Relaxed structures from a DFT study of C2H6 adsorbed on Ni(111)

They can include metastable forms and reference structures, such as a clean host or a free molecule. Learned potentials proposed many of the starting structures, and made any amorphous part.

A slab (C2H6Ni64, net moment 39.7 μB), relaxed in rev-vdW-DF2 with the first 32 atoms held:
72
Lattice="9.8909 0 0 -4.9455 8.5658 0 0 0 22.5" pbc="T T F"
Ni 0 0 6
Ni 2.473 0 6
Ni 4.946 0 6
Ni 7.418 0 6
Ni -1.236 2.141 6
Ni 1.236 2.141 6
Ni 3.709 2.141 6
Ni 6.182 2.141 6
Ni -2.473 4.283 6
Ni 0 4.283 6
Ni 2.473 4.283 6
Ni 4.946 4.283 6
Ni -3.709 6.424 6
Ni -1.236 6.424 6
Ni 1.236 6.424 6
Ni 3.709 6.424 6
Ni 0 1.428 8.019
Ni 2.473 1.428 8.019
Ni 4.946 1.428 8.019
Ni 7.418 1.428 8.019
Ni -1.236 3.569 8.019
Ni 1.236 3.569 8.019
Ni 3.709 3.569 8.019
Ni 6.182 3.569 8.019
Ni -2.473 5.71 8.019
Ni 0 5.71 8.019
Ni 2.473 5.71 8.019
Ni 4.946 5.71 8.019
Ni -3.709 7.852 8.019
Ni -1.236 7.852 8.019
Ni 1.236 7.852 8.019
Ni 3.709 7.852 8.019
Ni 1.24 0.712 10.033
Ni 3.713 0.712 10.033
Ni 6.186 0.712 10.033
Ni 8.658 0.712 10.031
Ni 0.004 2.853 10.032
Ni 2.476 2.853 10.032
Ni 4.95 2.853 10.033
Ni 7.421 2.854 10.035
Ni -1.233 4.994 10.033
Ni 1.24 4.995 10.032
Ni 3.712 4.995 10.031
Ni 6.186 4.995 10.033
Ni -2.469 7.136 10.033
Ni 0.004 7.136 10.032
Ni 2.476 7.136 10.032
Ni 4.949 7.136 10.032
Ni -1.23 2.138 12.026
Ni 1.24 2.14 12.031
Ni 3.71 2.139 12.029
Ni 6.183 2.137 12.036
Ni -2.468 4.284 12.035
Ni 0.005 4.281 12.029
Ni 2.476 4.281 12.03
Ni 4.945 4.283 12.025
Ni -3.707 6.425 12.028
Ni -1.232 6.424 12.029
Ni 1.239 6.423 12.03
Ni 3.712 6.423 12.03
Ni -4.942 8.564 12.031
Ni -2.47 8.564 12.031
Ni 0.002 8.562 12.029
Ni 2.477 8.562 12.028
H 6.032 2.179 14.482
H -2.343 4.228 14.531
H 5.998 4.574 15.327
H 7.497 1.854 15.431
C 6.586 2.47 15.396
C 6.909 3.959 15.394
H 5.953 2.191 16.252
H -2.436 4.258 16.301

A slab (C2H6Ni64, net moment 39.7 μB), relaxed in rev-vdW-DF2 with the first 32 atoms held:
72
Lattice="9.8909 0 0 -4.9455 8.5658 0 0 0 22.5" pbc="T T F"
Ni 0 0 6
Ni 2.473 0 6
Ni 4.946 0 6
Ni 7.418 0 6
Ni -1.236 2.141 6
Ni 1.236 2.141 6
Ni 3.709 2.141 6
Ni 6.182 2.141 6
Ni -2.473 4.283 6
Ni 0 4.283 6
Ni 2.473 4.283 6
Ni 4.946 4.283 6
Ni -3.709 6.424 6
Ni -1.236 6.424 6
Ni 1.236 6.424 6
Ni 3.709 6.424 6
Ni 0 1.428 8.019
Ni 2.473 1.428 8.019
Ni 4.946 1.428 8.019
Ni 7.418 1.428 8.019
Ni -1.236 3.569 8.019
Ni 1.236 3.569 8.019
Ni 3.709 3.569 8.019
Ni 6.182 3.569 8.019
Ni -2.473 5.71 8.019
Ni 0 5.71 8.019
Ni 2.473 5.71 8.019
Ni 4.946 5.71 8.019
Ni -3.709 7.852 8.019
Ni -1.236 7.852 8.019
Ni 1.236 7.852 8.019
Ni 3.709 7.852 8.019
Ni 1.24 0.713 10.032
Ni 3.713 0.712 10.033
Ni 6.185 0.711 10.035
Ni 8.658 0.712 10.033
Ni 0.004 2.853 10.032
Ni 2.476 2.853 10.032
Ni 4.949 2.853 10.031
Ni 7.422 2.853 10.031
Ni -1.232 4.995 10.033
Ni 1.24 4.994 10.031
Ni 3.712 4.995 10.032
Ni 6.186 4.995 10.033
Ni -2.469 7.136 10.033
Ni 0.003 7.137 10.033
Ni 2.477 7.137 10.033
Ni 4.949 7.136 10.033
Ni -1.233 2.142 12.029
Ni 1.239 2.14 12.03
Ni 3.711 2.142 12.028
Ni 6.185 2.145 12.025
Ni -2.47 4.282 12.031
Ni 0.003 4.281 12.03
Ni 2.476 4.282 12.03
Ni 4.948 4.282 12.031
Ni -3.706 6.423 12.031
Ni -1.235 6.422 12.03
Ni 1.239 6.42 12.025
Ni 3.714 6.421 12.029
Ni -4.94 8.564 12.029
Ni -2.472 8.564 12.029
Ni -0.001 8.564 12.035
Ni 2.479 8.564 12.036
H 7.471 0.153 14.478
H -0.009 8.447 14.524
H 5.421 1.392 15.323
C 5.491 0.296 15.388
H 2.064 7.289 15.425
C 1.993 8.387 15.392
H 7.498 0.225 16.248
H 0.01 8.541 16.294

A slab (C2H6Ni64, net moment 39.7 μB), relaxed in rev-vdW-DF2 with the first 32 atoms held:
72
Lattice="9.8909 0 0 -4.9455 8.5658 0 0 0 22.5" pbc="T T F"
Ni 0 0 6
Ni 2.473 0 6
Ni 4.946 0 6
Ni 7.418 0 6
Ni -1.236 2.141 6
Ni 1.236 2.141 6
Ni 3.709 2.141 6
Ni 6.182 2.141 6
Ni -2.473 4.283 6
Ni 0 4.283 6
Ni 2.473 4.283 6
Ni 4.946 4.283 6
Ni -3.709 6.424 6
Ni -1.236 6.424 6
Ni 1.236 6.424 6
Ni 3.709 6.424 6
Ni 0 1.428 8.019
Ni 2.473 1.428 8.019
Ni 4.946 1.428 8.019
Ni 7.418 1.428 8.019
Ni -1.236 3.569 8.019
Ni 1.236 3.569 8.019
Ni 3.709 3.569 8.019
Ni 6.182 3.569 8.019
Ni -2.473 5.71 8.019
Ni 0 5.71 8.019
Ni 2.473 5.71 8.019
Ni 4.946 5.71 8.019
Ni -3.709 7.852 8.019
Ni -1.236 7.852 8.019
Ni 1.236 7.852 8.019
Ni 3.709 7.852 8.019
Ni 1.239 0.712 10.033
Ni 3.713 0.712 10.032
Ni 6.186 0.712 10.033
Ni 8.658 0.711 10.035
Ni 0.004 2.853 10.031
Ni 2.477 2.853 10.032
Ni 4.949 2.853 10.032
Ni 7.421 2.853 10.031
Ni -1.233 4.995 10.033
Ni 1.24 4.994 10.032
Ni 3.713 4.994 10.031
Ni 6.185 4.995 10.032
Ni -2.469 7.136 10.033
Ni 0.003 7.136 10.033
Ni 2.476 7.137 10.033
Ni 4.949 7.137 10.033
Ni -1.233 2.144 12.025
Ni 1.24 2.142 12.028
Ni 3.712 2.14 12.03
Ni 6.184 2.142 12.029
Ni -2.47 4.282 12.031
Ni 0.003 4.282 12.031
Ni 2.476 4.281 12.03
Ni 4.948 4.281 12.03
Ni -3.705 6.421 12.03
Ni -1.233 6.422 12.031
Ni 1.238 6.421 12.028
Ni 3.712 6.419 12.025
Ni -4.939 8.563 12.035
Ni -2.468 8.564 12.029
Ni 0.001 8.564 12.029
Ni 2.472 8.564 12.036
H 7.385 0.175 14.477
H 4.967 8.408 14.518
H -0.426 1.361 15.324
C 9.369 0.267 15.385
H 2.868 7.297 15.418
C 2.965 8.392 15.389
H 7.362 0.24 16.248
H 4.953 8.495 16.289

A slab (C2H6Ni64, net moment 39.7 μB), relaxed in rev-vdW-DF2 with the first 32 atoms held:
72
Lattice="9.8909 0 0 -4.9455 8.5658 0 0 0 22.5" pbc="T T F"
Ni 0 0 6
Ni 2.473 0 6
Ni 4.946 0 6
Ni 7.418 0 6
Ni -1.236 2.141 6
Ni 1.236 2.141 6
Ni 3.709 2.141 6
Ni 6.182 2.141 6
Ni -2.473 4.283 6
Ni 0 4.283 6
Ni 2.473 4.283 6
Ni 4.946 4.283 6
Ni -3.709 6.424 6
Ni -1.236 6.424 6
Ni 1.236 6.424 6
Ni 3.709 6.424 6
Ni 0 1.428 8.019
Ni 2.473 1.428 8.019
Ni 4.946 1.428 8.019
Ni 7.418 1.428 8.019
Ni -1.236 3.569 8.019
Ni 1.236 3.569 8.019
Ni 3.709 3.569 8.019
Ni 6.182 3.569 8.019
Ni -2.473 5.71 8.019
Ni 0 5.71 8.019
Ni 2.473 5.71 8.019
Ni 4.946 5.71 8.019
Ni -3.709 7.852 8.019
Ni -1.236 7.852 8.019
Ni 1.236 7.852 8.019
Ni 3.709 7.852 8.019
Ni 1.24 0.712 10.033
Ni 3.713 0.712 10.033
Ni 6.185 0.712 10.033
Ni 8.658 0.712 10.032
Ni 0.004 2.854 10.032
Ni 2.476 2.854 10.032
Ni 4.95 2.853 10.034
Ni 7.421 2.853 10.035
Ni -1.233 4.994 10.033
Ni 1.24 4.995 10.032
Ni 3.712 4.995 10.031
Ni 6.186 4.995 10.032
Ni -2.469 7.136 10.033
Ni 0.004 7.136 10.032
Ni 2.476 7.136 10.032
Ni 4.948 7.136 10.032
Ni -1.23 2.138 12.026
Ni 1.239 2.14 12.031
Ni 3.71 2.139 12.029
Ni 6.183 2.137 12.037
Ni -2.468 4.284 12.033
Ni 0.004 4.281 12.03
Ni 2.475 4.281 12.031
Ni 4.945 4.284 12.024
Ni -3.707 6.425 12.028
Ni -1.233 6.424 12.029
Ni 1.239 6.423 12.03
Ni 3.712 6.423 12.03
Ni -4.942 8.564 12.031
Ni -2.47 8.564 12.031
Ni 0.002 8.562 12.029
Ni 2.477 8.562 12.028
H 6.03 2.168 14.46
H -2.416 4.265 14.587
H 5.876 4.558 15.303
C 6.527 2.475 15.402
C 6.802 3.973 15.416
H 7.455 1.888 15.483
H 5.86 2.174 16.224
H 7.289 4.288 16.35

A slab (C2H6Ni64, net moment 39.7 μB), relaxed in rev-vdW-DF2 with the first 32 atoms held:
72
Lattice="9.8909 0 0 -4.9455 8.5658 0 0 0 22.5" pbc="T T F"
Ni 0 0 6
Ni 2.473 0 6
Ni 4.946 0 6
Ni 7.418 0 6
Ni -1.236 2.141 6
Ni 1.236 2.141 6
Ni 3.709 2.141 6
Ni 6.182 2.141 6
Ni -2.473 4.283 6
Ni 0 4.283 6
Ni 2.473 4.283 6
Ni 4.946 4.283 6
Ni -3.709 6.424 6
Ni -1.236 6.424 6
Ni 1.236 6.424 6
Ni 3.709 6.424 6
Ni 0 1.428 8.019
Ni 2.473 1.428 8.019
Ni 4.946 1.428 8.019
Ni 7.418 1.428 8.019
Ni -1.236 3.569 8.019
Ni 1.236 3.569 8.019
Ni 3.709 3.569 8.019
Ni 6.182 3.569 8.019
Ni -2.473 5.71 8.019
Ni 0 5.71 8.019
Ni 2.473 5.71 8.019
Ni 4.946 5.71 8.019
Ni -3.709 7.852 8.019
Ni -1.236 7.852 8.019
Ni 1.236 7.852 8.019
Ni 3.709 7.852 8.019
Ni 1.24 0.712 10.032
Ni 3.712 0.711 10.032
Ni 6.185 0.712 10.033
Ni 8.658 0.712 10.032
Ni 0.004 2.853 10.031
Ni 2.476 2.853 10.033
Ni 4.949 2.853 10.033
Ni 7.422 2.853 10.033
Ni -1.233 4.995 10.031
Ni 1.241 4.995 10.035
Ni 3.712 4.994 10.033
Ni 6.185 4.995 10.032
Ni -2.469 7.137 10.032
Ni 0.004 7.136 10.033
Ni 2.475 7.136 10.033
Ni 4.95 7.136 10.031
Ni 4.947 0 12.029
Ni 7.422 0 12.029
Ni -1.234 2.139 12.031
Ni 1.238 2.139 12.029
Ni 3.713 2.138 12.029
Ni 6.185 2.14 12.031
Ni -2.47 4.281 12.031
Ni -0.001 4.279 12.025
Ni 2.477 4.278 12.035
Ni 4.951 4.281 12.028
Ni -3.706 6.423 12.03
Ni -1.236 6.422 12.028
Ni 1.238 6.426 12.036
Ni 3.715 6.424 12.024
Ni -4.942 8.564 12.03
Ni -2.47 8.564 12.03
H 2.384 4.197 14.535
H 1.357 6.53 14.468
H 3.458 5.38 15.311
C 2.473 4.895 15.389
H 0.354 5.428 15.435
C 1.34 5.914 15.389
H 1.417 6.61 16.238
H 2.47 4.282 16.303
